Relaxed structures from a DFT study of P on Si's site at the Si core of the basal 90° Shockley partial in SiC (P63mc)

They can include metastable forms and reference structures, such as a clean host or a free molecule. Learned potentials proposed many of the starting structures, and made any amorphous part.

The defect in the dipole's cell (C448PSi447, net moment 1 μB), relaxed in r2SCAN:
896
Lattice="19.5527 -20.1928 -1.5565 17.7566 20.1928 1.5522 0 0 12.3107" pbc="T T T"
Si 8.975 -2.387 -0.185
C 8.89 -5.505 -0.063
C 17.582 -17.965 -0.009
Si 19.372 -17.341 -0.005
C 19.455 -15.449 -0.008
Si 15.939 -14.796 -0.008
Si 21.244 -14.823 -0.01
C 15.969 -12.906 -0.009
C 21.283 -12.921 -0.012
Si 14.205 -12.277 -0.01
Si 19.512 -12.288 -0.011
Si 24.853 -12.309 -0.019
C 14.204 -10.404 -0.012
C 19.521 -10.396 -0.011
C 24.866 -10.397 -0.014
Si 12.429 -9.792 -0.014
Si 17.742 -9.767 -0.011
Si 23.084 -9.754 -0.012
Si 28.433 -9.759 -0.016
C 12.412 -7.918 -0.019
C 17.721 -7.874 -0.011
C 23.077 -7.843 -0.01
C 28.443 -7.829 -0.01
Si 8.883 -7.354 -0.035
Si 14.171 -7.284 -0.012
Si 19.49 -7.241 -0.01
Si 24.859 -7.196 -0.01
Si 30.235 -7.205 -0.016
C 14.13 -5.407 -0.009
C 19.437 -5.351 -0.009
C 24.831 -5.282 -0.006
C 30.263 -5.287 -0.019
Si 10.645 -4.888 -0.019
Si 5.409 -4.812 -0.021
Si 15.875 -4.749 -0.008
Si 21.202 -4.706 -0.011
Si 32.084 -4.688 -0.009
Si 26.621 -4.612 0.026
C 10.653 -3.056 -0.009
C 5.491 -2.926 -0.018
C 15.774 -2.858 -0.001
C 21.086 -2.811 -0.014
C 32.169 -2.78 -0.012
Si 13.989 -2.254 0.002
Si 3.791 -2.238 0.012
Si 19.266 -2.198 -0.008
Si 24.644 -2.113 0.006
Si 30.385 -2.104 -0.027
C 13.785 -0.367 0.026
C 19.056 -0.313 -0.006
C 36.016 -0.304 0.001
C 26.568 -2.673 0.082
C 4.056 -0.345 0.074
Si 5.933 0.244 0.124
Si 11.991 0.228 0.07
Si 27.181 0.543 0.353
Si 9.406 0.204 1.202
C 8.072 -3.028 1.363
Si 25.086 0.535 1.395
C 8.968 2.096 1.413
C 20.233 -17.98 1.537
C 22.12 -15.465 1.531
C 16.806 -15.433 1.53
Si 23.92 -14.85 1.523
Si 18.584 -14.808 1.529
C 13.325 -12.884 1.529
C 18.623 -12.912 1.528
C 23.954 -12.938 1.522
Si 16.856 -12.282 1.528
Si 22.178 -12.295 1.526
C 11.549 -10.412 1.526
C 16.86 -10.399 1.527
C 22.191 -10.394 1.527
C 27.54 -10.407 1.522
Si 9.773 -9.808 1.523
Si 15.084 -9.778 1.527
Si 20.408 -9.762 1.528
Si 25.761 -9.753 1.524
C 9.765 -7.943 1.511
C 15.063 -7.894 1.525
C 20.392 -7.862 1.529
C 25.763 -7.83 1.528
Si 11.53 -7.326 1.526
Si 16.824 -7.257 1.528
Si 22.168 -7.225 1.528
Si 27.55 -7.185 1.533
C 6.257 -5.456 1.516
C 11.509 -5.465 1.529
C 16.773 -5.372 1.531
C 22.12 -5.33 1.529
C 27.558 -5.263 1.543
Si 8.03 -4.877 1.457
Si 13.242 -4.788 1.529
Si 18.527 -4.726 1.53
Si 23.893 -4.674 1.531
Si 29.387 -4.652 1.533
C 2.89 -2.871 1.543
C 13.168 -2.897 1.54
C 18.413 -2.833 1.532
C 23.778 -2.78 1.531
C 29.459 -2.753 1.533
Si 6.373 -2.358 1.527
Si 11.397 -2.311 1.525
Si 16.61 -2.217 1.54
Si 21.94 -2.174 1.529
Si 33.123 -2.172 1.533
C 21.696 -0.292 1.524
C 33.376 -0.282 1.514
Si 19.895 0.329 1.536
Si 35.171 0.336 1.533
Si 29.935 0.399 1.526
C 14.382 2.178 1.549
C 19.724 2.221 1.539
C 24.909 2.385 1.547
Si 5.183 2.797 1.546
Si 10.752 2.758 1.515
Si 16.153 2.822 1.544
Si 21.468 2.865 1.537
Si 31.858 2.893 1.546
C 5.249 4.698 1.536
C 10.688 4.66 1.53
C 16.067 4.713 1.541
C 21.395 4.75 1.543
C 31.921 4.778 1.546
Si 7.056 5.309 1.509
Si 12.469 5.316 1.538
Si 17.837 5.355 1.541
Si 23.145 5.404 1.549
Si 28.424 5.453 1.546
C 7.078 7.231 1.527
C 12.443 7.227 1.54
C 17.797 7.251 1.542
C 23.117 7.283 1.546
C 28.426 7.318 1.541
Si 10.655 7.855 1.537
Si 16.013 7.87 1.542
Si 21.341 7.888 1.543
Si 26.65 7.915 1.547
C 10.658 9.774 1.541
C 16.007 9.765 1.543
C 21.328 9.766 1.542
C 26.644 9.776 1.538
Si 14.229 10.403 1.543
Si 19.558 10.396 1.543
Si 24.867 10.383 1.539
C 14.252 12.31 1.547
C 19.572 12.287 1.545
C 24.866 12.25 1.535
Si 16.041 12.93 1.547
Si 21.348 12.899 1.542
C 21.39 14.781 1.544
Si 27.663 -2.087 1.601
C 11.156 -0.421 1.592
C 1.347 -0.316 1.556
C 16.392 -0.331 1.556
Si 3.154 0.303 1.571
Si 14.57 0.285 1.581
C 3.354 2.195 1.553
C 30.083 2.287 1.56
Si 26.658 2.993 1.601
C 26.663 4.847 1.572
C 16.097 14.824 1.55
Si 17.893 15.45 1.551
C 18.007 17.346 1.558
Si 16.259 17.995 1.556
C 28.164 -0.235 1.725
C 6.746 -0.522 1.76
C 8.278 -0.527 2.472
Si 8.809 -2.358 2.906
Si 8.883 -7.341 3.045
C 8.879 -5.48 3.02
Si 10.618 -4.832 3.049
Si 24.684 -2.118 3.04
C 24.413 -0.236 2.994
C 30.824 -0.248 3.018
Si 22.555 0.361 3.044
Si 7.942 2.72 2.972
C 7.954 4.643 3.026
C 17.575 -17.964 3.07
Si 19.367 -17.341 3.072
C 19.452 -15.448 3.069
Si 15.949 -14.783 3.07
Si 21.241 -14.822 3.068
C 15.977 -12.898 3.069
C 21.282 -12.92 3.065
Si 14.208 -12.278 3.07
Si 19.511 -12.288 3.067
Si 24.855 -12.311 3.058
C 14.206 -10.406 3.067
C 19.52 -10.396 3.067
C 24.867 -10.398 3.063
Si 12.431 -9.797 3.064
Si 17.741 -9.767 3.067
Si 23.084 -9.755 3.066
Si 28.433 -9.759 3.063
C 12.418 -7.928 3.059
C 17.72 -7.875 3.067
C 23.077 -7.844 3.067
C 28.442 -7.829 3.072
Si 14.173 -7.285 3.063
Si 19.489 -7.242 3.068
Si 24.859 -7.198 3.067
Si 30.235 -7.204 3.075
C 14.133 -5.408 3.064
C 19.435 -5.352 3.069
C 24.833 -5.287 3.067
C 30.263 -5.286 3.084
Si 5.41 -4.818 3.066
Si 15.874 -4.747 3.07
Si 21.2 -4.708 3.068
Si 32.089 -4.696 3.076
Si 26.623 -4.618 3.073
C 5.497 -2.94 3.074
C 10.576 -2.937 3.056
C 15.771 -2.854 3.076
C 21.081 -2.815 3.067
C 32.185 -2.801 3.082
C 26.574 -2.685 3.072
Si 3.786 -2.248 3.083
Si 13.98 -2.248 3.084
Si 19.264 -2.199 3.071
Si 30.415 -2.111 3.073
C 13.7 -0.366 3.139
C 3.973 -0.349 3.113
C 19.047 -0.315 3.069
C 36.006 -0.302 3.085
Si 5.766 0.241 3.148
Si 0.507 0.322 3.099
Si 17.247 0.311 3.083
Si 32.568 0.361 3.059
C 6.069 2.132 3.069
C 11.662 2.12 3.086
C 17.069 2.204 3.08
C 22.353 2.247 3.077
C 32.711 2.255 3.08
C 27.525 2.376 3.145
Si 2.488 2.831 3.095
Si 13.453 2.783 3.088
Si 18.824 2.843 3.076
Si 24.07 2.93 3.097
Si 34.486 2.871 3.08
Si 29.275 2.997 3.095
C 13.377 4.681 3.079
C 18.74 4.731 3.079
C 24.029 4.801 3.098
C 29.299 4.849 3.083
Si 9.759 5.28 3.065
Si 15.157 5.335 3.081
Si 20.499 5.374 3.08
Si 25.781 5.445 3.106
Si 31.07 5.435 3.084
C 9.758 7.209 3.075
C 15.122 7.239 3.081
C 20.462 7.263 3.081
C 25.769 7.311 3.09
Si 7.978 7.864 3.069
Si 13.333 7.861 3.081
Si 18.682 7.879 3.081
Si 23.993 7.904 3.084
Si 29.31 7.917 3.082
C 13.332 9.768 3.083
C 18.672 9.766 3.082
C 23.983 9.77 3.079
Si 11.553 10.42 3.081
Si 16.898 10.4 3.082
Si 22.211 10.391 3.08
C 11.569 12.345 3.085
C 16.919 12.298 3.085
C 22.217 12.271 3.08
Si 18.7 12.918 3.085
Si 23.991 12.868 3.074
Si 13.367 12.952 3.085
C 18.754 14.808 3.088
C 13.413 14.853 3.087
Si 20.54 15.428 3.086
Si 15.224 15.467 3.089
C 15.332 17.365 3.092
Si 18.913 17.98 3.097
Si 11.821 0.22 3.187
Si 27.878 0.564 3.437
Si 8.34 0.213 4.294
C 8.058 -3.007 4.496
Si 29.968 0.539 4.48
C 8.796 2.082 4.503
C 20.229 -17.978 4.611
Si 22.037 -17.359 4.613
C 22.118 -15.464 4.605
C 16.804 -15.435 4.609
Si 18.583 -14.81 4.609
Si 23.919 -14.849 4.598
C 13.322 -12.891 4.608
C 18.623 -12.913 4.607
C 23.953 -12.937 4.597
Si 16.856 -12.282 4.608
Si 22.178 -12.295 4.603
C 11.549 -10.413 4.604
C 16.859 -10.398 4.607
C 22.191 -10.394 4.604
C 27.539 -10.408 4.599
Si 9.773 -9.809 4.598
Si 15.084 -9.776 4.606
Si 20.409 -9.761 4.606
Si 25.761 -9.753 4.602
C 9.766 -7.946 4.584
C 15.062 -7.892 4.604
C 20.393 -7.86 4.606
C 25.761 -7.829 4.606
Si 11.528 -7.324 4.589
Si 16.824 -7.257 4.606
Si 22.17 -7.222 4.606
Si 27.545 -7.177 4.611
C 6.258 -5.462 4.598
C 11.508 -5.459 4.582
C 16.772 -5.372 4.608
C 22.126 -5.325 4.606
C 27.536 -5.244 4.622
Si 8.021 -4.868 4.556
Si 13.248 -4.799 4.603
Si 18.526 -4.726 4.608
Si 23.904 -4.668 4.604
Si 29.339 -4.603 4.61
C 2.892 -2.865 4.623
C 13.182 -2.919 4.612
C 18.412 -2.834 4.61
C 23.81 -2.765 4.594
C 29.338 -2.628 4.608
Si 11.416 -2.365 4.626
Si 6.377 -2.299 4.61
Si 16.612 -2.217 4.615
Si 21.95 -2.172 4.599
Si 33.128 -2.173 4.614
C 1.36 -0.317 4.647
C 16.406 -0.331 4.622
C 21.694 -0.293 4.575
C 33.359 -0.282 4.617
Si 14.596 0.287 4.639
Si 19.892 0.328 4.598
Si 35.158 0.338 4.624
Si 25.118 0.388 4.594
C 3.368 2.189 4.637
C 14.397 2.18 4.622
C 19.718 2.22 4.613
C 24.956 2.285 4.628
C 30.14 2.389 4.621
Si 10.683 2.685 4.598
Si 5.202 2.783 4.629
Si 16.161 2.825 4.619
Si 21.46 2.866 4.613
Si 31.891 2.936 4.621
C 10.655 4.62 4.61
C 5.256 4.688 4.617
C 16.071 4.714 4.618
C 21.392 4.751 4.618
C 26.661 4.833 4.646
C 31.94 4.807 4.621
Si 7.064 5.295 4.588
Si 12.452 5.296 4.615
Si 17.84 5.357 4.618
Si 23.139 5.417 4.624
Si 28.424 5.447 4.632
C 7.08 7.223 4.604
C 12.435 7.216 4.617
C 17.799 7.252 4.619
C 23.113 7.291 4.622
C 28.425 7.315 4.623
Si 10.653 7.856 4.614
Si 16.014 7.871 4.619
Si 21.339 7.891 4.62
Si 26.651 7.915 4.625
C 10.658 9.774 4.618
C 16.007 9.766 4.621
C 21.327 9.768 4.619
C 26.643 9.775 4.615
Si 14.23 10.405 4.621
Si 19.557 10.397 4.621
Si 24.868 10.385 4.617
C 14.251 12.313 4.623
C 19.571 12.287 4.623
C 24.867 12.255 4.612
Si 16.041 12.931 4.624
Si 21.347 12.898 4.621
C 16.096 14.825 4.627
C 21.389 14.779 4.623
Si 17.893 15.451 4.628
C 18.006 17.349 4.635
Si 16.256 17.995 4.634
Si 27.38 -2.064 4.67
C 6.595 -0.402 4.689
Si 3.18 0.298 4.671
Si 26.667 2.973 4.672
C 11.025 -0.535 4.836
C 26.894 -0.232 4.792
C 9.483 -0.555 5.513
Si 8.975 -2.387 5.971
C 17.576 -17.966 6.147
C 19.454 -15.449 6.148
Si 15.938 -14.795 6.147
Si 21.243 -14.824 6.146
C 15.97 -12.906 6.145
C 21.283 -12.921 6.143
Si 14.205 -12.278 6.146
Si 19.511 -12.288 6.145
Si 24.853 -12.309 6.136
C 14.204 -10.404 6.144
C 19.52 -10.396 6.145
C 24.866 -10.397 6.141
Si 12.429 -9.792 6.142
Si 17.742 -9.767 6.145
Si 23.084 -9.755 6.143
Si 28.433 -9.759 6.139
C 12.412 -7.918 6.136
C 17.721 -7.874 6.145
C 23.076 -7.844 6.145
C 28.442 -7.83 6.146
Si 8.883 -7.354 6.12
Si 14.171 -7.284 6.143
Si 19.49 -7.241 6.145
Si 24.858 -7.198 6.146
Si 30.234 -7.204 6.139
C 8.89 -5.504 6.092
C 14.13 -5.407 6.146
C 19.437 -5.351 6.146
C 24.829 -5.286 6.15
C 30.26 -5.286 6.136
Si 10.645 -4.888 6.136
Si 5.409 -4.812 6.135
Si 15.875 -4.749 6.148
Si 21.202 -4.706 6.144
Si 32.081 -4.688 6.145
C 10.653 -3.056 6.146
C 5.491 -2.926 6.138
C 21.086 -2.81 6.141
C 32.162 -2.783 6.142
Si 19.266 -2.198 6.147
Si 30.374 -2.104 6.133
C 19.056 -0.312 6.149
C 24.233 -0.261 6.098
C 30.637 -0.213 6.103
Si 22.489 0.351 6.125
Si 32.49 0.373 6.135
C 11.689 2.121 6.141
C 22.342 2.247 6.147
Si 7.953 2.723 6.091
Si 24.061 2.935 6.149
C 7.958 4.646 6.126
Si 9.759 5.283 6.144
Si 7.978 7.864 6.146
Si 19.369 -17.342 6.15
Si 26.618 -4.619 6.182
C 15.774 -2.857 6.154
C 26.562 -2.689 6.239
Si 13.989 -2.254 6.157
Si 3.791 -2.238 6.168
Si 24.641 -2.115 6.163
C 13.785 -0.367 6.181
C 4.056 -0.345 6.229
C 36.005 -0.303 6.159
Si 11.991 0.228 6.225
Si 0.497 0.323 6.173
Si 17.241 0.311 6.164
C 6.099 2.141 6.185
C 17.067 2.204 6.161
C 32.699 2.255 6.159
C 27.512 2.355 6.226
Si 13.465 2.795 6.152
Si 18.824 2.841 6.156
Si 34.481 2.867 6.162
Si 29.268 2.95 6.172
C 13.382 4.688 6.155
C 18.74 4.729 6.157
C 24.026 4.804 6.155
C 29.292 4.821 6.169
Si 15.16 5.339 6.155
Si 20.5 5.373 6.158
Si 25.781 5.446 6.177
Si 31.062 5.423 6.162
C 9.759 7.212 6.152
C 15.123 7.241 6.157
C 20.462 7.262 6.159
C 25.768 7.312 6.165
Si 13.334 7.86 6.155
Si 18.683 7.878 6.159
Si 23.993 7.904 6.161
Si 29.31 7.917 6.161
C 13.333 9.766 6.158
C 18.672 9.766 6.16
C 23.983 9.771 6.156
Si 11.555 10.416 6.159
Si 16.898 10.399 6.16
Si 22.211 10.39 6.158
C 11.574 12.334 6.163
C 16.918 12.298 6.163
C 22.217 12.27 6.158
Si 13.369 12.949 6.165
Si 18.7 12.919 6.162
Si 23.991 12.865 6.153
C 13.418 14.849 6.169
C 18.754 14.809 6.166
Si 20.54 15.43 6.164
Si 15.226 15.467 6.168
C 15.335 17.365 6.173
Si 18.914 17.98 6.178
Si 5.933 0.244 6.279
Si 27.166 0.537 6.523
Si 9.406 0.204 7.357
C 8.073 -3.028 7.518
Si 8.03 -4.877 7.613
Si 25.077 0.536 7.554
C 8.968 2.096 7.569
C 20.232 -17.98 7.691
C 22.12 -15.466 7.686
C 16.804 -15.434 7.686
Si 23.92 -14.85 7.678
Si 18.583 -14.809 7.686
C 13.324 -12.889 7.685
C 18.622 -12.913 7.684
C 23.954 -12.938 7.677
Si 16.855 -12.284 7.684
Si 22.178 -12.295 7.681
C 11.549 -10.412 7.682
C 16.859 -10.4 7.683
C 22.191 -10.394 7.682
C 27.54 -10.407 7.677
Si 9.773 -9.809 7.679
Si 15.084 -9.778 7.683
Si 20.408 -9.762 7.683
Si 25.76 -9.753 7.68
C 9.765 -7.944 7.666
C 15.063 -7.895 7.681
C 20.391 -7.862 7.684
C 25.762 -7.831 7.684
Si 11.53 -7.326 7.681
Si 16.824 -7.257 7.684
Si 22.167 -7.225 7.684
Si 27.549 -7.186 7.689
C 6.257 -5.456 7.671
C 11.509 -5.465 7.684
C 16.773 -5.372 7.686
C 22.119 -5.33 7.685
C 27.557 -5.265 7.7
Si 13.242 -4.788 7.684
Si 18.527 -4.726 7.685
Si 23.892 -4.675 7.686
Si 29.384 -4.653 7.689
C 2.889 -2.871 7.698
C 13.168 -2.897 7.696
C 18.413 -2.833 7.687
C 23.775 -2.781 7.687
C 29.452 -2.752 7.695
Si 6.374 -2.358 7.682
Si 11.397 -2.311 7.681
Si 16.61 -2.217 7.695
Si 21.938 -2.174 7.685
Si 33.114 -2.175 7.687
C 11.156 -0.421 7.747
C 1.345 -0.317 7.71
C 16.392 -0.331 7.712
C 21.692 -0.292 7.681
C 33.34 -0.282 7.674
Si 3.153 0.303 7.725
Si 14.57 0.285 7.737
Si 19.893 0.329 7.692
Si 35.154 0.336 7.69
Si 29.908 0.418 7.707
C 3.354 2.195 7.708
C 14.382 2.178 7.704
C 19.723 2.221 7.694
C 30.086 2.297 7.706
C 24.902 2.386 7.699
Si 5.182 2.797 7.701
Si 10.753 2.757 7.67
Si 16.153 2.822 7.699
Si 21.467 2.866 7.692
Si 31.857 2.897 7.697
Si 26.648 3.002 7.75
C 5.249 4.698 7.692
C 10.688 4.66 7.686
C 16.067 4.713 7.696
C 21.395 4.75 7.698
C 31.922 4.78 7.702
C 26.662 4.853 7.723
Si 7.056 5.309 7.664
Si 12.469 5.316 7.694
Si 17.837 5.355 7.696
Si 23.146 5.405 7.703
Si 28.425 5.452 7.705
C 7.077 7.231 7.682
C 12.443 7.227 7.695
C 17.797 7.251 7.697
C 23.118 7.284 7.701
C 28.427 7.318 7.701
Si 10.655 7.855 7.693
Si 16.013 7.87 7.697
Si 21.341 7.888 7.698
Si 26.651 7.914 7.703
C 10.658 9.774 7.697
C 16.007 9.765 7.699
C 21.328 9.766 7.697
C 26.644 9.775 7.693
Si 14.229 10.403 7.699
Si 19.558 10.396 7.698
Si 24.868 10.383 7.695
C 14.251 12.31 7.703
C 19.572 12.287 7.7
C 24.866 12.25 7.69
Si 16.041 12.93 7.703
Si 21.348 12.899 7.698
C 16.096 14.825 7.706
C 21.39 14.781 7.699
Si 17.892 15.45 7.706
C 18.004 17.347 7.714
Si 16.255 17.995 7.712
Si 27.651 -2.092 7.755
C 6.746 -0.522 7.915
C 28.152 -0.243 7.889
C 8.278 -0.527 8.627
Si 8.809 -2.358 9.061
Si 7.942 2.72 9.127
C 17.577 -17.964 9.225
Si 19.368 -17.341 9.228
C 19.452 -15.448 9.225
Si 15.944 -14.791 9.225
Si 21.241 -14.822 9.223
C 15.972 -12.904 9.224
C 21.282 -12.92 9.221
Si 14.206 -12.281 9.225
Si 19.51 -12.288 9.223
Si 24.855 -12.311 9.214
C 14.206 -10.407 9.223
C 19.52 -10.396 9.223
C 24.867 -10.398 9.219
Si 12.432 -9.797 9.22
Si 17.741 -9.768 9.223
Si 23.085 -9.755 9.221
Si 28.433 -9.759 9.219
C 12.418 -7.928 9.215
C 17.72 -7.875 9.223
C 23.077 -7.844 9.222
C 28.442 -7.829 9.228
Si 8.883 -7.341 9.201
Si 14.173 -7.285 9.218
Si 19.489 -7.242 9.223
Si 24.859 -7.198 9.222
Si 30.235 -7.205 9.231
C 8.879 -5.48 9.175
C 14.133 -5.407 9.219
C 19.435 -5.352 9.225
C 24.833 -5.288 9.222
C 30.263 -5.287 9.24
Si 5.41 -4.818 9.221
Si 10.618 -4.832 9.204
Si 15.874 -4.747 9.225
Si 21.199 -4.708 9.223
Si 32.087 -4.695 9.23
Si 26.622 -4.617 9.229
C 5.497 -2.94 9.229
C 10.576 -2.937 9.211
C 15.771 -2.854 9.232
C 21.08 -2.815 9.223
C 32.178 -2.796 9.237
C 26.571 -2.684 9.231
Si 3.786 -2.248 9.237
Si 13.98 -2.248 9.24
Si 19.263 -2.199 9.227
Si 24.681 -2.117 9.195
Si 30.403 -2.119 9.243
C 19.046 -0.315 9.225
C 36.002 -0.302 9.235
C 24.408 -0.236 9.15
C 30.789 -0.222 9.244
Si 17.247 0.311 9.239
Si 22.553 0.361 9.2
Si 32.562 0.37 9.23
C 6.069 2.132 9.224
C 11.662 2.12 9.241
C 17.07 2.204 9.235
C 22.352 2.248 9.233
C 32.707 2.256 9.236
Si 13.453 2.783 9.244
Si 18.824 2.844 9.232
Si 34.486 2.871 9.237
Si 29.263 2.969 9.235
C 7.954 4.643 9.181
C 13.377 4.681 9.235
C 18.74 4.731 9.234
C 29.3 4.832 9.245
Si 9.759 5.28 9.22
Si 15.157 5.335 9.236
Si 20.5 5.374 9.235
Si 31.066 5.429 9.239
C 9.758 7.209 9.23
C 15.122 7.239 9.236
C 20.462 7.263 9.236
C 25.768 7.312 9.245
Si 7.978 7.864 9.225
Si 13.333 7.861 9.236
Si 18.683 7.878 9.236
Si 23.993 7.904 9.24
Si 29.31 7.917 9.239
C 13.332 9.768 9.238
C 18.672 9.766 9.237
C 23.983 9.77 9.234
Si 11.553 10.42 9.236
Si 16.898 10.4 9.238
Si 22.211 10.391 9.236
C 11.569 12.345 9.24
C 16.919 12.298 9.24
C 22.217 12.271 9.236
Si 18.7 12.918 9.24
Si 23.991 12.868 9.229
Si 13.367 12.952 9.24
C 18.754 14.808 9.243
C 13.411 14.853 9.242
Si 20.54 15.428 9.241
Si 15.222 15.468 9.244
C 15.326 17.367 9.248
C 13.7 -0.366 9.294
C 3.974 -0.35 9.267
Si 5.767 0.241 9.303
Si 11.821 0.219 9.342
Si 0.505 0.322 9.252
C 27.501 2.399 9.296
Si 2.488 2.831 9.25
Si 24.068 2.932 9.251
C 24.029 4.803 9.253
Si 25.781 5.445 9.26
Si 18.912 17.98 9.252
Si 27.869 0.603 9.55
Si 8.34 0.214 10.449
P 29.903 0.524 10.642
C 9.766 -7.946 10.739
Si 11.529 -7.324 10.745
C 11.508 -5.459 10.737
Si 8.021 -4.868 10.711
C 8.058 -3.007 10.651
C 21.694 -0.292 10.731
Si 25.126 0.394 10.743
C 8.796 2.082 10.658
Si 7.064 5.295 10.743
C 20.232 -17.978 10.766
Si 22.038 -17.359 10.768
C 22.119 -15.463 10.76
C 16.804 -15.436 10.764
Si 18.583 -14.81 10.764
Si 23.919 -14.848 10.753
C 13.321 -12.895 10.764
C 18.622 -12.913 10.762
C 23.953 -12.937 10.753
Si 16.855 -12.284 10.763
Si 22.178 -12.294 10.758
C 11.55 -10.413 10.758
C 16.859 -10.4 10.762
C 22.191 -10.394 10.76
C 27.539 -10.408 10.755
Si 9.773 -9.81 10.754
Si 15.084 -9.776 10.76
Si 20.409 -9.761 10.761
Si 25.761 -9.752 10.758
C 15.062 -7.892 10.759
C 20.393 -7.86 10.762
C 25.762 -7.828 10.762
Si 16.824 -7.257 10.761
Si 22.17 -7.222 10.761
Si 27.545 -7.177 10.767
C 6.258 -5.462 10.753
C 16.772 -5.372 10.763
C 22.126 -5.324 10.762
C 27.536 -5.241 10.779
Si 13.248 -4.799 10.758
Si 18.526 -4.726 10.764
Si 23.904 -4.667 10.759
Si 29.341 -4.606 10.768
C 2.892 -2.865 10.778
C 13.182 -2.919 10.767
C 18.411 -2.834 10.766
C 23.81 -2.765 10.75
C 29.338 -2.63 10.768
Si 11.416 -2.365 10.781
Si 6.377 -2.299 10.765
Si 16.611 -2.217 10.771
Si 21.95 -2.172 10.755
Si 33.131 -2.172 10.768
Si 27.387 -2.05 10.82
C 6.595 -0.402 10.844
C 1.361 -0.317 10.799
C 16.405 -0.331 10.777
C 33.371 -0.28 10.771
Si 3.181 0.298 10.824
Si 14.596 0.287 10.795
Si 19.892 0.328 10.754
Si 35.167 0.338 10.779
C 3.368 2.189 10.792
C 14.398 2.18 10.777
C 19.719 2.22 10.769
C 24.951 2.288 10.784
C 30.128 2.324 10.776
Si 10.683 2.685 10.754
Si 5.203 2.783 10.784
Si 16.161 2.825 10.774
Si 21.461 2.866 10.769
Si 31.891 2.92 10.779
Si 26.655 2.986 10.826
C 10.655 4.62 10.765
C 5.256 4.688 10.772
C 16.072 4.714 10.774
C 21.392 4.751 10.774
C 26.659 4.841 10.805
C 31.928 4.791 10.778
Si 12.452 5.296 10.771
Si 17.84 5.357 10.773
Si 23.139 5.417 10.78
Si 28.424 5.443 10.786
C 7.08 7.223 10.76
C 12.435 7.216 10.773
C 17.799 7.252 10.775
C 23.114 7.291 10.778
C 28.426 7.312 10.779
Si 10.653 7.856 10.769
Si 16.014 7.871 10.774
Si 21.339 7.891 10.776
Si 26.651 7.913 10.781
C 10.658 9.774 10.774
C 16.007 9.766 10.776
C 21.327 9.768 10.775
C 26.644 9.773 10.771
Si 14.23 10.405 10.776
Si 19.557 10.397 10.776
Si 24.869 10.384 10.772
C 14.251 12.313 10.779
C 19.571 12.287 10.778
C 24.867 12.255 10.767
Si 16.041 12.931 10.779
Si 21.347 12.898 10.776
C 16.096 14.826 10.782
C 21.389 14.779 10.778
Si 17.893 15.451 10.783
C 18.005 17.35 10.79
Si 16.254 17.995 10.788
C 26.92 -0.209 10.924
C 11.025 -0.535 10.991
C 9.483 -0.555 11.668
C 24.243 -0.26 12.248
C 30.682 -0.199 12.227
Si 7.953 2.723 12.246
Si 0.503 0.323 12.327
Si 17.241 0.311 12.319
Si 22.495 0.351 12.278
Si 32.524 0.374 12.293
C 6.099 2.141 12.34
C 11.689 2.121 12.297
C 17.067 2.204 12.316
C 22.344 2.246 12.304
C 32.703 2.255 12.316
Si 13.465 2.795 12.307
Si 18.824 2.841 12.312
Si 24.062 2.935 12.307
Si 29.26 2.939 12.342
Si 34.485 2.867 12.318
C 7.958 4.646 12.281
C 13.382 4.688 12.31
C 18.74 4.729 12.313
C 24.026 4.804 12.312
C 29.294 4.809 12.319
Si 9.759 5.283 12.299
Si 15.16 5.339 12.311
Si 20.5 5.373 12.314
Si 25.781 5.446 12.336
Si 31.061 5.418 12.318
C 9.759 7.212 12.307
C 15.123 7.241 12.312
C 20.462 7.262 12.315
C 25.768 7.312 12.323
Si 7.978 7.864 12.302
Si 13.334 7.86 12.311
Si 18.683 7.878 12.314
Si 23.992 7.904 12.317
Si 29.31 7.917 12.315
C 13.334 9.766 12.313
C 18.672 9.766 12.315
C 23.983 9.771 12.312
Si 11.555 10.415 12.314
Si 16.898 10.399 12.315
Si 22.211 10.39 12.313
C 11.575 12.334 12.318
C 16.919 12.298 12.318
C 22.217 12.27 12.313
Si 13.369 12.95 12.319
Si 18.7 12.919 12.317
Si 23.991 12.865 12.308
C 18.754 14.809 12.32
C 13.418 14.851 12.323
Si 20.54 15.43 12.319
Si 15.226 15.467 12.323
C 15.336 17.365 12.328
Si 18.915 17.98 12.332
C 27.508 2.362 12.377
